Relaxed surfaces of DyAl3C3 (Pnma)

Miller indices refer to the conventional cell with roughly a = 17.2 Å, b = 3.4 Å, c = 5.9 Å. A slab's termination, or an adsorbate's site, needn't be the most stable one. Unless it was free, the lattice is the bulk crystal's, which may come from another functional.

A (001) slab (24 Al, 24 C and 8 Dy atoms), relaxed in r2SCAN+rVV10:
56
Lattice="3.4151 0 0 0 17.2342 0 0 0 28.2862" pbc="T T F"
C 0.854 4.239 7.869
Al 0.854 6.16 7.959
Al 0.854 2.347 8.069
C 2.561 6.867 8.716
C 2.561 1.448 8.759
Al 2.561 4.41 8.78
Dy 0.854 8.643 9.631
Dy 0.854 17.135 9.677
Al 2.561 2.284 10.689
Al 2.561 6.316 10.746
C 2.561 10.046 10.654
C 2.561 4.291 10.775
Al 2.561 13.445 10.807
C 2.561 15.493 10.805
Al 0.854 10.929 11.439
C 0.854 1.565 11.637
C 0.854 7.082 11.643
C 0.854 12.937 11.58
Al 0.854 4.251 11.729
Al 0.854 14.988 11.848
Dy 2.561 8.715 12.63
Dy 2.561 0.052 12.681
Al 0.854 6.35 13.571
C 0.854 10.347 13.649
Al 0.854 12.587 13.602
Al 0.854 2.334 13.7
C 0.854 4.325 13.708
C 0.854 15.711 13.707
C 2.561 1.524 14.58
C 2.561 6.887 14.637
C 2.561 12.909 14.578
Al 2.561 14.9 14.587
Al 2.561 4.647 14.685
Al 2.561 10.885 14.715
Dy 0.854 17.182 15.606
Dy 0.854 8.519 15.656
Al 2.561 2.246 16.438
C 2.561 10.152 16.643
Al 2.561 12.984 16.557
C 2.561 15.669 16.649
C 2.561 4.298 16.706
Al 2.561 6.305 16.847
C 0.854 1.742 17.481
Al 0.854 3.789 17.479
Al 0.854 10.918 17.54
C 0.854 12.943 17.511
C 0.854 7.188 17.632
Al 0.854 14.95 17.597
Dy 2.561 0.1 18.609
Dy 2.561 8.591 18.655
Al 0.854 12.824 19.506
C 0.854 15.787 19.527
C 0.854 10.367 19.571
Al 2.561 14.888 20.217
Al 2.561 11.074 20.327
C 2.561 12.995 20.417

A (100) slab (12 Al, 12 C and 4 Dy atoms), relaxed in r2SCAN+rVV10 with the first 12 atoms held:
28
Lattice="3.4151 0 0 0 5.9159 0 0 0 30.8116" pbc="T T F"
Dy 2.561 4.44 12.154
Dy 0.854 1.476 12.25
C 0.854 5.411 13.718
C 2.561 2.465 13.906
Al 2.561 0.412 14.525
Al 0.854 3.515 14.509
Al 2.561 2.453 16.287
C 2.561 0.482 16.511
C 0.854 3.44 16.51
Al 0.854 5.411 16.734
Al 2.561 0.557 18.512
Al 0.854 3.37 18.497
Al 2.561 0.492 7.697
Al 0.854 3.455 7.729
C 2.561 2.463 7.869
C 0.854 5.429 7.868
Al 2.561 2.446 9.863
Al 0.854 5.446 9.859
C 2.561 0.502 10.709
C 0.854 3.445 10.671
C 0.854 5.422 19.157
C 2.561 2.457 19.32
Dy 0.854 1.469 20.805
Dy 2.561 4.438 20.755
C 2.561 0.489 22.635
C 0.854 3.445 22.614
Al 2.561 2.466 23.071
Al 0.854 5.412 23.061

A (111) slab (48 Al, 48 C and 16 Dy atoms), relaxed in r2SCAN+rVV10:
112
Lattice="6.8308 0 0 1.7074 17.4862 0 0 0 27.2661" pbc="T T F"
Dy 7.656 8.753 7.918
Al 2.619 1.889 7.983
Al 5.886 1.899 7.983
C 2.551 3.8 8.145
C 5.955 3.803 8.143
C 4.254 0.889 8.532
C 0.84 1.101 8.588
Al 2.507 5.652 8.584
Al 5.99 5.657 8.593
Al 0.836 3.438 8.992
Al 4.254 3.84 9.11
C 2.445 9.583 9.125
C 6.087 9.905 9.22
Dy 4.276 16.64 9.203
Dy 7.66 16.711 9.217
C 0.823 6.572 9.276
C 4.257 6.143 9.501
Al 6.042 11.85 9.618
Al 2.578 12.837 9.755
Al 4.148 10.176 9.885
C 2.571 14.858 9.991
C 5.985 15.205 10.063
Al 1.02 10.244 10.333
C 4.294 12.191 10.384
C 7.717 12.24 10.489
Al 4.205 1.353 10.615
Dy 2.609 7.757 10.64
Al 0.888 1.334 10.657
Dy 5.935 7.886 10.659
Al 7.545 14.204 10.802
Al 4.444 14.156 10.871
C 0.836 3.331 10.994
C 4.252 3.294 11.035
Al 0.78 5.292 11.295
C 2.534 0.394 11.412
C 5.979 0.535 11.444
Al 4.313 5.278 11.363
Al 5.968 2.988 11.93
C 4.268 9.285 11.936
Al 2.536 3.364 11.997
C 7.7 9.052 12.012
Dy 2.563 16.151 12.153
Dy 5.968 16.321 12.206
Al 4.284 11.521 12.305
C 2.535 5.73 12.357
C 5.973 5.914 12.378
Al 7.705 12.159 12.508
C 7.686 14.351 12.894
C 4.289 14.589 12.929
Al 2.512 9.683 13.023
Al 6.059 9.691 13.09
C 2.596 11.665 13.356
C 5.976 11.669 13.357
Al 6.063 0.84 13.543
Al 2.442 0.876 13.48
Dy 0.853 7.197 13.599
Dy 4.272 7.287 13.667
Al 5.893 13.645 13.723
Al 2.683 13.609 13.786
C 2.529 2.819 13.91
C 5.98 2.816 13.909
Al 2.613 4.801 14.243
Al 5.897 4.794 14.176
C 2.543 17.382 14.337
C 4.269 0.134 14.372
Al 4.251 2.326 14.758
C 5.983 8.57 14.888
C 2.59 8.754 14.909
Al 0.841 2.964 14.961
Dy 7.695 15.649 15.06
Dy 4.269 15.82 15.113
C 0.856 5.199 15.33
C 4.256 5.432 15.254
Al 2.589 11.12 15.269
Al 5.988 11.496 15.336
C 5.976 13.95 15.822
Al 7.643 9.207 15.903
C 2.591 14.091 15.854
Al 4.345 9.192 15.971
C 7.704 11.19 16.231
C 4.289 11.153 16.272
Al 0.681 0.328 16.395
Al 4.411 0.281 16.464
Dy 6.021 6.598 16.607
Dy 2.516 6.727 16.626
Al 4.237 13.15 16.609
Al 7.751 13.132 16.652
C 4.238 2.245 16.777
C 0.831 2.293 16.882
Al 4.105 4.241 16.934
C 7.678 16.766 17.203
C 4.261 17.112 17.275
Al 0.977 4.309 17.381
Al 2.547 1.648 17.511
Al 5.914 2.634 17.649
C 0.868 8.342 17.765
C 5.868 4.579 18.046
C 4.302 7.912 17.99
Dy 6.004 15.26 18.049
C 2.68 4.902 18.141
Dy 2.556 15.331 18.063
Al 7.702 10.644 18.156
Al 4.289 11.046 18.274
Al 2.618 8.832 18.682
Al 5.966 8.828 18.673
C 4.285 13.384 18.678
C 7.702 13.596 18.734
C 2.574 10.684 19.121
C 6.001 10.682 19.123
Dy 4.3 5.732 19.348
Al 2.506 12.595 19.283
Al 6.07 12.586 19.283

A (102) slab (48 Al, 48 C and 16 Dy atoms), relaxed in r2SCAN+rVV10:
112
Lattice="3.4151 0 0 0 34.9724 0 0 0 27.319" pbc="T T F"
Al 2.561 7.731 8.018
Dy 2.561 18.618 7.983
Al 0.854 25.007 7.991
C 2.561 5.836 8.118
C 0.854 23.1 8.254
Al 2.561 3.959 8.501
C 0.854 8.719 8.571
C 2.561 25.756 8.653
Al 0.854 21.294 8.753
Al 0.854 5.826 9.05
C 0.854 17.501 9.064
Al 2.561 23.479 9.129
Dy 2.561 10.37 9.24
Dy 0.854 27.701 9.254
C 0.854 3.385 9.376
C 2.561 34.521 9.366
C 2.561 20.468 9.537
Al 2.561 32.568 9.584
Al 0.854 14.163 9.764
C 2.561 29.208 9.999
C 0.854 12.178 10.095
Al 2.561 16.747 10.1
Al 0.854 34.294 10.219
Dy 2.561 1.677 10.372
C 2.561 14.802 10.444
C 0.854 32.184 10.404
Al 0.854 8.201 10.633
Al 0.854 30.234 10.624
Al 2.561 25.609 10.779
Dy 0.854 19.162 10.905
C 0.854 6.25 11.002
Al 2.561 12.823 11.043
C 2.561 23.609 11.122
Al 0.854 4.235 11.249
C 2.561 9.131 11.413
Al 2.561 21.646 11.416
C 0.854 26.514 11.488
C 0.854 0.48 11.905
Al 2.561 6.243 11.959
C 2.561 17.654 12.03
Al 0.854 23.677 12.113
Dy 0.854 10.722 12.224
Dy 2.561 28.294 12.183
C 2.561 3.773 12.333
Al 2.561 15.357 12.429
Al 0.854 32.276 12.4
C 0.854 21.134 12.481
C 0.854 30.08 12.882
Al 2.561 34.757 12.867
C 2.561 12.462 13.001
Al 0.854 17.281 13.167
C 2.561 32.798 13.296
C 0.854 15.298 13.419
Dy 0.854 2.229 13.454
Al 2.561 8.63 13.525
Al 0.854 26.133 13.507
Al 0.854 13.359 13.794
Al 2.561 30.829 13.812
C 2.561 6.691 13.9
Dy 2.561 19.76 13.865
C 0.854 24.163 14.023
Al 2.561 4.708 14.152
C 0.854 9.528 14.318
C 2.561 26.882 14.437
Al 0.854 22.205 14.452
C 2.561 0.855 14.838
Al 0.854 6.632 14.89
Al 2.561 24.686 14.919
C 0.854 18.216 14.986
Dy 2.561 11.268 15.095
Dy 0.854 28.667 15.136
Al 2.561 33.284 15.206
C 0.854 4.335 15.289
Al 0.854 15.746 15.36
C 2.561 21.51 15.414
C 2.561 30.448 15.831
Al 0.854 0.344 15.903
C 0.854 12.858 15.906
Al 2.561 17.755 16.07
C 0.854 33.353 16.197
Al 0.854 9.166 16.276
C 2.561 15.739 16.317
Dy 2.561 2.828 16.414
Al 0.854 31.353 16.54
Al 2.561 13.788 16.686
Al 2.561 26.728 16.695
C 0.854 7.188 16.875
Dy 0.854 20.312 16.947
C 2.561 24.778 16.915
Al 2.561 22.668 17.1
Al 0.854 5.243 17.219
C 2.561 9.812 17.224
C 0.854 27.753 17.32
Al 2.561 7.827 17.555
Al 0.854 24.394 17.735
C 0.854 1.522 17.782
C 2.561 18.604 17.943
C 0.854 22.441 17.953
Dy 0.854 11.619 18.079
Dy 2.561 29.261 18.065
Al 0.854 33.483 18.19
C 2.561 4.489 18.255
Al 2.561 16.164 18.269
Al 2.561 0.696 18.566
C 2.561 13.271 18.748
C 0.854 31.206 18.666
Al 0.854 18.031 18.818
C 2.561 33.862 19.065
C 0.854 16.153 19.201
Dy 0.854 3.371 19.336
Al 0.854 14.259 19.301
Al 2.561 31.955 19.328
